Relaxed structures from a DFT study of the N vacancy at the threading mixed (a+c) dislocation in AlN (P63mc)

They can include metastable forms and reference structures, such as a clean host or a free molecule. Learned potentials proposed many of the starting structures, and made any amorphous part.

The defect in the dipole's cell (Al336N335, charge -2, net moment 1 μB), relaxed in r2SCAN:
671
Lattice="18.421 -18.8895 1.8583 18.7425 18.8895 -2.6399 0 0 9.9566" pbc="T T T"
N 22.895 11.654 -1.533
N 16.709 11.757 -1.46
Al 27.488 7.218 -1.41
N 19.832 11.703 -1.408
Al 25.935 9.846 -1.263
N 21.582 14.376 -1.254
Al 13.482 9.973 -1.189
N 18.523 14.427 -1.198
N 15.435 14.51 -1.222
Al 26.078 4.559 -1.053
Al 24.436 7.198 -1.08
Al 15.103 7.223 -1.012
Al 22.872 9.868 -0.992
Al 24.461 12.516 -1.007
Al 18.252 7.226 -0.888
Al 21.364 7.202 -0.91
Al 16.644 9.939 -0.945
Al 19.78 9.901 -0.884
Al 15.139 12.671 -0.918
N 20.421 17.103 -0.932
N 17.351 17.18 -0.882
Al 27.915 1.982 -0.796
Al 16.83 4.527 -0.805
Al 19.956 4.524 -0.775
Al 23.04 4.514 -0.849
Al 18.298 12.61 -0.767
Al 21.406 12.57 -0.804
Al 24.856 1.835 -0.694
Al 34.529 1.021 -0.56
Al 31.427 1.176 -0.649
Al 18.678 1.825 -0.587
Al 21.768 1.818 -0.615
Al 29.61 -0.581 -0.521
Al 20.101 15.29 -0.535
Al 17.042 15.354 -0.508
Al 26.661 -0.827 -0.425
N 31.838 4.651 -0.326
Al 18.937 18.023 -0.217
Al 9.445 0.453 -0.066
Al 33.39 3.703 -0.084
Al 28.613 -3.504 -0.043
N 7.093 4.406 -0.014
Al 6.561 0.778 0.068
Al 3.508 0.87 0.088
Al 13.175 -3.682 0.239
N 28.993 4.604 0.326
N 8.825 7.08 0.283
Al 30.318 -6.107 0.385
Al 5.429 3.535 0.398
N 10.388 9.883 0.4
N 10.374 4.263 0.473
N 27.437 7.236 0.468
N 8.721 -4.673 0.642
Al 8.621 3.432 0.602
N 11.96 7.111 0.63
N 25.896 9.874 0.621
Al 11.762 -6.378 0.715
Al 7.187 6.201 0.692
N 13.511 9.949 0.732
N 7.171 -7.282 0.801
Al 30.558 3.796 0.756
N 26.056 4.545 0.829
N 24.414 7.204 0.808
Al 29.017 6.365 0.879
N 15.121 7.202 0.901
N 22.849 9.886 0.9
N 24.412 12.557 0.881
Al 10.251 -9.03 0.982
Al 10.273 -3.882 1.009
N 13.675 4.414 0.955
N 23.043 4.504 1.045
Al 10.36 6.125 1.026
N 18.264 7.218 1.017
N 21.362 7.202 0.986
Al 27.47 8.988 1.044
N 16.658 9.939 0.966
N 19.776 9.909 1.017
N 15.15 12.682 0.994
N 32.747 -1.455 1.077
N 27.929 1.916 1.09
N 16.85 4.504 1.103
N 19.97 4.511 1.126
N 18.284 12.628 1.137
N 21.374 12.598 1.093
Al 8.742 -6.423 1.212
N 5.832 -4.581 1.182
Al 32.503 -3.265 1.25
N 31.399 1.409 1.25
N 24.865 1.813 1.207
Al 11.929 8.979 1.159
N 34.524 1.078 1.347
N 12.5 1.614 1.327
N 15.602 1.768 1.309
N 18.695 1.806 1.316
N 21.783 1.802 1.286
Al 25.986 6.328 1.308
Al 13.495 11.806 1.311
N 29.602 -0.605 1.351
Al 27.629 3.707 1.375
Al 13.551 6.268 1.403
Al 15.062 9.042 1.446
Al 24.407 8.975 1.377
N 20.035 15.326 1.364
N 16.934 15.374 1.38
N 7.804 -1.974 1.511
N 20.511 -0.905 1.518
N 23.592 -0.904 1.492
N 26.667 -0.858 1.473
Al 12.157 3.446 1.534
Al 22.927 6.3 1.543
N 4.744 -1.838 1.628
N 11.322 -1.331 1.638
N 14.348 -0.991 1.635
N 17.43 -0.914 1.562
Al 24.62 3.62 1.632
Al 16.706 6.327 1.591
Al 19.833 6.318 1.633
Al 18.208 9.027 1.586
Al 21.326 8.991 1.56
Al 22.908 11.648 1.555
Al 16.672 11.746 1.618
N 22.323 -14.391 1.722
N 19.21 -14.334 1.748
Al 7.389 -3.754 1.742
N 19.225 -3.612 1.743
N 22.314 -3.619 1.708
N 25.435 -3.602 1.744
Al 34.336 -0.736 1.748
Al 15.318 3.591 1.71
Al 21.548 3.611 1.745
Al 19.821 11.693 1.67
N 18.88 18.061 1.679
N 9.417 0.482 1.797
Al 18.447 3.621 1.769
N 33.37 3.804 1.791
Al 21.551 14.356 1.83
Al 15.25 14.475 1.777
N 16.146 -14.27 1.905
N 20.923 -11.689 1.875
N 24.068 -11.747 1.922
N 22.532 -9.027 1.92
N 20.919 -6.32 1.861
N 24.039 -6.331 1.88
N 16.163 -3.631 1.862
N 28.636 -3.52 1.875
Al 31.345 -0.491 1.87
Al 23.371 0.912 1.92
Al 26.471 0.971 1.863
Al 29.533 1.277 1.894
Al 18.453 14.4 1.878
Al 18.86 -17.964 1.992
N 17.824 -11.646 1.98
N 19.416 -8.994 1.956
N 25.674 -9.046 2.023
N 17.829 -6.307 1.958
N 27.185 -6.289 2.021
Al 4.407 -3.647 2.004
N 6.568 0.815 1.958
Al 14.126 0.84 2.008
N 3.525 0.897 1.987
Al 17.194 0.904 1.984
Al 20.279 0.909 1.963
N 16.331 -8.981 2.134
N 13.148 -3.757 2.105
Al 33.01 2.024 2.095
Al 20.378 17.077 2.144
Al 20.73 -15.294 2.235
N 14.769 -6.341 2.187
Al 19.01 -1.8 2.199
Al 22.093 -1.802 2.162
Al 25.189 -1.775 2.157
Al 28.302 -1.681 2.15
Al 11.176 0.524 2.18
Al 17.305 17.132 2.199
Al 17.66 -15.245 2.325
N 14.756 -11.613 2.252
N 30.389 -6.177 2.308
Al 15.943 -1.821 2.28
Al 9.491 -1.488 2.342
Al 6.354 -1.02 2.295
N 5.45 3.567 2.304
Al 22.464 -12.62 2.427
Al 17.729 -4.506 2.448
Al 20.796 -4.508 2.36
Al 23.907 -4.505 2.362
Al 12.899 -1.968 2.399
Al 3.261 -0.923 2.366
Al 19.363 -12.58 2.462
Al 20.97 -9.906 2.507
Al 24.09 -9.938 2.538
N 13.257 -8.975 2.452
Al 19.391 -7.202 2.518
Al 22.489 -7.217 2.474
Al 27.075 -4.437 2.462
N 8.636 3.434 2.494
N 30.417 3.755 2.53
Al 17.887 -9.883 2.622
Al 25.627 -7.208 2.556
N 11.71 -6.344 2.593
N 7.208 6.21 2.601
Al 16.304 -12.541 2.653
N 11.714 -11.604 2.665
Al 27.233 -9.959 2.715
Al 16.335 -7.206 2.693
Al 14.713 -4.553 2.655
Al 8.196 1.593 2.657
Al 5.117 1.74 2.672
Al 2.038 1.805 2.691
Al 28.786 -7.135 2.77
N 10.146 -3.662 2.779
Al 31.953 4.644 2.83
N 28.945 6.37 2.758
Al 14.828 -9.864 2.883
N 10.2 -9.001 2.862
Al 30.31 -4.347 2.922
N 10.413 6.116 2.949
N 27.417 8.978 2.928
Al 13.277 -12.512 3.027
Al 13.29 -7.215 3.015
N 32.156 -3.439 3.048
Al 7.093 4.368 3.049
N 8.686 -6.366 3.09
Al 11.703 -4.558 3.11
N 11.966 8.95 3.077
N 27.514 3.643 3.239
N 25.925 6.303 3.196
N 13.531 11.803 3.227
Al 11.781 -9.87 3.27
N 13.583 6.245 3.314
Al 8.792 7.071 3.344
N 24.366 8.963 3.266
N 12.141 3.45 3.427
Al 29.065 4.62 3.442
N 22.882 6.28 3.438
N 15.086 9.032 3.357
N 22.892 11.656 3.445
Al 10.259 -7.258 3.457
N 24.544 3.585 3.524
N 16.704 6.31 3.497
N 19.807 6.302 3.534
N 18.208 9.027 3.491
N 21.306 8.986 3.457
Al 10.346 9.874 3.468
N 16.69 11.77 3.532
N 7.287 -3.668 3.607
N 34.247 -0.757 3.626
N 15.297 3.567 3.617
N 21.494 3.582 3.644
Al 10.415 4.296 3.557
Al 27.484 7.227 3.574
N 19.827 11.705 3.57
N 31.332 -0.511 3.735
N 29.456 1.199 3.748
N 18.411 3.595 3.673
Al 11.944 7.131 3.692
Al 25.933 9.848 3.715
N 21.571 14.377 3.724
N 15.339 14.555 3.695
Al 8.838 -4.632 3.761
N 23.308 0.877 3.821
N 26.399 0.933 3.763
Al 13.482 9.972 3.795
N 18.494 14.43 3.777
N 18.872 -17.935 3.894
Al 7.218 -7.268 3.898
N 4.335 -3.6 3.895
N 14.098 0.804 3.903
N 17.155 0.869 3.884
N 20.228 0.876 3.864
Al 26.073 4.56 3.93
Al 24.434 7.2 3.899
N 28.228 -1.734 4.047
N 33.014 2.063 3.971
Al 13.652 4.462 4.016
Al 15.102 7.224 3.967
Al 16.636 9.948 4.039
Al 22.871 9.869 3.986
Al 24.459 12.517 3.971
N 20.414 17.103 4.043
N 20.747 -15.267 4.137
N 18.963 -1.833 4.097
N 22.041 -1.834 4.063
N 25.13 -1.811 4.057
Al 32.631 -1.671 4.14
N 11.156 0.553 4.055
Al 23.036 4.515 4.131
Al 18.25 7.229 4.091
Al 21.363 7.204 4.068
Al 19.777 9.903 4.095
Al 15.113 12.716 4.074
N 17.347 17.168 4.093
N 17.668 -15.209 4.22
N 15.899 -1.859 4.176
N 9.433 -1.382 4.243
N 6.296 -0.965 4.197
Al 27.89 1.988 4.203
Al 16.829 4.527 4.173
Al 19.954 4.525 4.203
Al 18.292 12.615 4.213
Al 21.403 12.571 4.175
N 22.473 -12.602 4.329
Al 5.839 -4.604 4.28
N 17.681 -4.533 4.341
N 20.751 -4.533 4.259
N 23.849 -4.535 4.265
N 12.879 -2.022 4.278
N 3.204 -0.877 4.265
Al 24.839 1.838 4.292
N 19.363 -12.559 4.358
N 20.96 -9.9 4.406
N 24.09 -9.942 4.444
N 19.361 -7.211 4.413
N 22.467 -7.231 4.376
N 26.959 -4.485 4.363
Al 34.478 1.002 4.4
Al 12.501 1.684 4.397
Al 15.587 1.801 4.383
Al 18.676 1.826 4.392
Al 21.762 1.819 4.364
Al 20.085 15.291 4.44
Al 16.984 15.351 4.45
N 16.293 -12.506 4.539
N 17.867 -9.872 4.513
N 25.609 -7.238 4.464
N 14.649 -4.585 4.539
Al 26.648 -0.828 4.549
Al 29.58 -0.555 4.473
Al 31.321 1.349 4.455
N 8.146 1.655 4.547
Al 17.384 -17.015 4.629
N 27.241 -9.994 4.629
N 16.292 -7.213 4.581
Al 7.748 -2.048 4.61
Al 17.416 -0.889 4.64
Al 20.494 -0.887 4.596
Al 23.573 -0.883 4.57
N 1.996 1.846 4.588
N 5.078 1.786 4.571
N 28.758 -7.234 4.678
N 29.978 -4.516 4.674
Al 4.706 -1.87 4.705
Al 11.292 -1.211 4.734
Al 14.336 -0.947 4.711
N 31.907 4.758 4.679
Al 19.24 -14.367 4.832
Al 22.339 -14.42 4.796
N 14.795 -9.851 4.766
Al 19.213 -3.594 4.823
Al 22.29 -3.602 4.784
Al 25.382 -3.58 4.816
Al 18.929 18.02 4.759
N 13.245 -12.474 4.901
N 13.233 -7.234 4.898
Al 20.914 -6.307 4.938
Al 16.164 -3.605 4.947
Al 9.444 0.452 4.913
Al 33.383 3.715 4.911
Al 16.195 -14.306 5.001
Al 24.062 -11.757 4.991
Al 20.936 -11.702 4.954
Al 19.428 -8.992 5.038
Al 22.528 -9.024 4.994
Al 17.837 -6.294 5.041
Al 24.022 -6.315 4.951
N 11.618 -4.635 4.977
Al 28.499 -3.52 4.96
Al 6.558 0.777 5.046
N 7.091 4.403 4.964
Al 17.859 -11.66 5.068
N 11.733 -9.873 5.15
Al 25.655 -9.043 5.089
Al 27.158 -6.269 5.077
Al 3.501 0.868 5.066
Al 16.361 -8.976 5.222
Al 13.175 -3.681 5.217
Al 14.812 -11.622 5.343
N 10.2 -7.281 5.336
Al 14.792 -6.321 5.281
N 28.948 4.685 5.29
N 8.821 7.073 5.261
Al 30.262 -6.184 5.393
Al 5.427 3.534 5.376
N 10.371 9.861 5.384
Al 13.303 -8.988 5.546
N 10.375 4.262 5.452
N 27.428 7.26 5.454
N 8.719 -4.673 5.621
Al 8.62 3.432 5.581
Al 30.525 3.799 5.566
N 11.961 7.11 5.61
N 25.89 9.883 5.6
Al 11.762 -6.377 5.692
Al 7.184 6.197 5.671
N 13.513 9.96 5.712
Al 11.776 -11.63 5.765
N 7.169 -7.281 5.779
N 26.052 4.549 5.81
N 24.41 7.207 5.786
N 13.676 4.415 5.933
Al 29.013 6.402 5.868
N 15.121 7.208 5.88
N 22.848 9.886 5.878
N 16.65 9.961 5.947
N 24.412 12.559 5.859
Al 10.249 -9.028 5.958
Al 10.272 -3.883 5.985
N 23.042 4.505 6.024
Al 10.36 6.124 6.004
N 18.261 7.224 5.995
N 21.361 7.203 5.964
Al 27.465 9.005 6.025
N 19.775 9.911 5.994
N 15.131 12.778 5.992
N 32.708 -1.636 6.059
N 27.954 1.94 6.087
N 16.85 4.506 6.081
N 19.968 4.513 6.104
Al 11.928 8.982 6.135
N 18.291 12.635 6.116
N 21.376 12.597 6.072
Al 8.741 -6.423 6.19
N 5.828 -4.58 6.161
N 24.866 1.816 6.19
N 29.562 -0.566 6.344
N 34.555 1.045 6.291
N 12.5 1.615 6.306
N 15.602 1.769 6.287
N 18.695 1.807 6.294
N 21.782 1.803 6.265
Al 25.984 6.333 6.284
Al 13.479 11.836 6.283
N 20.065 15.329 6.339
N 26.643 -0.85 6.442
N 31.541 1.194 6.37
Al 27.646 3.734 6.352
Al 13.552 6.27 6.382
Al 24.405 8.977 6.355
Al 15.06 9.051 6.425
N 17.028 15.403 6.356
N 17.34 -16.986 6.518
Al 32.327 -3.418 6.499
N 7.803 -1.974 6.488
N 17.429 -0.913 6.54
N 20.507 -0.905 6.496
N 23.583 -0.903 6.47
Al 12.157 3.446 6.512
Al 22.926 6.301 6.522
Al 21.325 8.991 6.539
Al 22.909 11.648 6.533
N 4.741 -1.838 6.605
N 11.322 -1.329 6.616
N 14.348 -0.99 6.613
Al 24.621 3.622 6.611
Al 16.705 6.33 6.569
Al 19.83 6.32 6.61
Al 18.203 9.036 6.563
Al 19.821 11.692 6.648
Al 16.659 11.784 6.588
N 22.321 -14.394 6.7
N 19.206 -14.338 6.727
Al 7.387 -3.754 6.72
N 19.222 -3.611 6.722
N 22.303 -3.62 6.687
N 25.401 -3.602 6.725
Al 34.301 -0.774 6.675
Al 15.318 3.592 6.689
Al 18.446 3.622 6.747
Al 21.547 3.612 6.723
N 18.913 18.073 6.657
N 20.916 -6.32 6.839
N 16.163 -3.629 6.84
Al 31.318 -0.61 6.827
N 9.416 0.483 6.775
Al 26.495 0.981 6.827
N 33.38 3.757 6.783
Al 21.567 14.355 6.807
Al 15.326 14.673 6.838
N 16.149 -14.267 6.886
N 20.922 -11.691 6.854
N 24.066 -11.75 6.901
N 19.416 -8.994 6.934
N 22.529 -9.029 6.898
N 17.83 -6.304 6.936
N 24.029 -6.332 6.858
N 28.509 -3.501 6.857
N 6.568 0.816 6.935
Al 20.278 0.909 6.942
Al 23.374 0.913 6.899
Al 29.68 1.443 6.897
Al 18.496 14.403 6.853
Al 18.843 -17.971 6.97
N 17.827 -11.644 6.96
N 25.669 -9.053 7.001
N 27.165 -6.295 6.994
Al 4.402 -3.646 6.981
Al 14.126 0.841 6.986
N 3.527 0.897 6.964
Al 17.194 0.904 6.963
N 16.337 -8.971 7.111
N 13.149 -3.755 7.083
Al 22.088 -1.801 7.141
Al 25.179 -1.772 7.135
Al 28.275 -1.656 7.118
Al 33.072 1.959 7.064
Al 20.398 17.078 7.121
Al 20.726 -15.297 7.213
N 14.768 -11.583 7.228
N 14.771 -6.336 7.165
Al 19.008 -1.799 7.177
Al 11.176 0.525 7.158
Al 17.346 17.155 7.162
Al 17.652 -15.254 7.303
N 30.309 -6.261 7.298
Al 20.79 -4.509 7.34
Al 23.89 -4.507 7.344
Al 15.942 -1.819 7.259
Al 9.492 -1.49 7.32
Al 6.353 -1.02 7.273
Al 3.258 -0.923 7.343
N 5.451 3.568 7.283
Al 19.361 -12.583 7.441
Al 22.462 -12.623 7.405
N 13.26 -8.964 7.431
Al 17.728 -4.504 7.427
Al 27.022 -4.444 7.448
Al 12.899 -1.966 7.377
N 30.379 3.659 7.397
Al 20.968 -9.908 7.486
Al 24.086 -9.941 7.516
Al 19.39 -7.202 7.496
Al 22.484 -7.22 7.452
Al 25.615 -7.214 7.528
N 8.635 3.435 7.472
Al 16.3 -12.537 7.628
N 11.714 -11.577 7.645
Al 17.888 -9.882 7.6
N 11.71 -6.339 7.571
Al 14.713 -4.55 7.633
Al 30.204 -4.348 7.634
Al 8.196 1.594 7.635
N 7.21 6.213 7.58
Al 27.223 -9.971 7.697
Al 16.336 -7.2 7.672
Al 5.117 1.741 7.651
Al 2.041 1.804 7.668
Al 31.912 4.563 7.746
N 10.196 -8.989 7.839
Al 28.746 -7.17 7.762
N 10.147 -3.658 7.755
N 28.955 6.346 7.752
Al 14.834 -9.848 7.863
N 10.413 6.119 7.927
N 27.42 8.975 7.909
Al 13.287 -12.458 8.026
Al 13.291 -7.207 7.993
Al 7.094 4.371 8.027
N 8.685 -6.361 8.068
Al 11.704 -4.553 8.087
N 11.967 8.956 8.052
Al 11.779 -9.85 8.247
N 27.527 3.647 8.227
N 25.926 6.301 8.171
N 24.368 8.962 8.245
N 13.546 11.804 8.2
N 13.582 6.246 8.292
Al 8.795 7.078 8.324
N 15.088 9.032 8.337
Al 10.259 -7.25 8.436
N 12.141 3.451 8.405
Al 29.107 4.579 8.413
N 22.884 6.279 8.417
N 21.309 8.985 8.435
Al 10.359 9.897 8.448
N 24.549 3.584 8.503
Al 10.415 4.298 8.535
N 16.705 6.31 8.475
N 19.809 6.3 8.511
N 18.213 9.022 8.467
N 7.291 -3.665 8.585
N 34.332 -0.678 8.566
N 15.297 3.567 8.595
N 21.497 3.581 8.623
Al 8.84 -4.629 8.738
N 31.341 -0.655 8.702
N 26.427 0.93 8.733
N 18.412 3.594 8.652
Al 11.943 7.135 8.669
N 20.232 0.875 8.843
N 23.319 0.876 8.8
N 29.569 1.264 8.793
N 18.881 -17.94 8.869
Al 7.217 -7.263 8.877
N 4.345 -3.599 8.872
N 14.099 0.803 8.881
N 17.157 0.869 8.862
N 22.047 -1.834 9.042
N 25.144 -1.809 9.039
N 28.241 -1.714 9.023
N 11.158 0.553 9.033
N 33.046 2.034 8.95
Al 13.652 4.463 8.994
N 20.748 -15.268 9.115
N 18.965 -1.833 9.076
Al 32.806 -1.604 9.133
N 17.669 -15.219 9.197
N 20.758 -4.533 9.239
N 23.872 -4.531 9.249
N 15.9 -1.86 9.155
N 9.435 -1.382 9.222
N 6.301 -0.964 9.175
N 3.217 -0.874 9.242
N 19.362 -12.561 9.336
N 22.473 -12.601 9.307
Al 5.845 -4.603 9.258
N 17.683 -4.534 9.32
N 12.88 -2.023 9.256
N 20.96 -9.9 9.385
N 24.092 -9.939 9.423
N 19.361 -7.212 9.392
N 22.47 -7.229 9.355
N 25.617 -7.232 9.442
N 27.026 -4.476 9.361
Al 12.502 1.684 9.375
Al 15.588 1.801 9.361
N 16.287 -12.517 9.515
N 17.864 -9.875 9.492
N 14.65 -4.587 9.517
Al 23.581 -0.885 9.549
N 8.148 1.657 9.526
N 5.082 1.788 9.549
Al 17.39 -17.031 9.596
N 27.247 -9.982 9.612
N 16.29 -7.217 9.561
N 30.215 -4.385 9.553
Al 7.75 -2.047 9.588
Al 17.418 -0.89 9.619
Al 20.497 -0.888 9.574
N 2.007 1.851 9.567
N 14.79 -9.865 9.75
N 28.78 -7.187 9.678
Al 4.714 -1.869 9.683
Al 11.293 -1.211 9.712
Al 14.337 -0.948 9.689
Al 19.238 -14.371 9.808
Al 22.34 -14.42 9.775
Al 19.217 -3.595 9.802
Al 22.301 -3.602 9.763
Al 25.417 -3.578 9.798
N 13.236 -12.51 9.903
Al 20.934 -11.702 9.932
N 13.232 -7.237 9.877
Al 20.916 -6.308 9.917
Al 24.026 -6.314 9.931
Al 16.165 -3.606 9.926
Al 16.193 -14.319 9.975
Al 24.063 -11.755 9.97
Al 17.854 -11.665 10.044
Al 19.427 -8.994 10.016
Al 22.528 -9.023 9.973
Al 17.837 -6.297 10.02
N 11.618 -4.635 9.955
N 11.732 -9.88 10.129
Al 25.657 -9.039 10.07
Al 27.162 -6.264 10.069
Al 16.357 -8.983 10.202
Al 14.806 -11.643 10.326
N 10.201 -7.283 10.315
Al 14.792 -6.323 10.26
Al 13.302 -8.992 10.526
Al 11.778 -11.639 10.746
N 17.363 -16.971 11.498
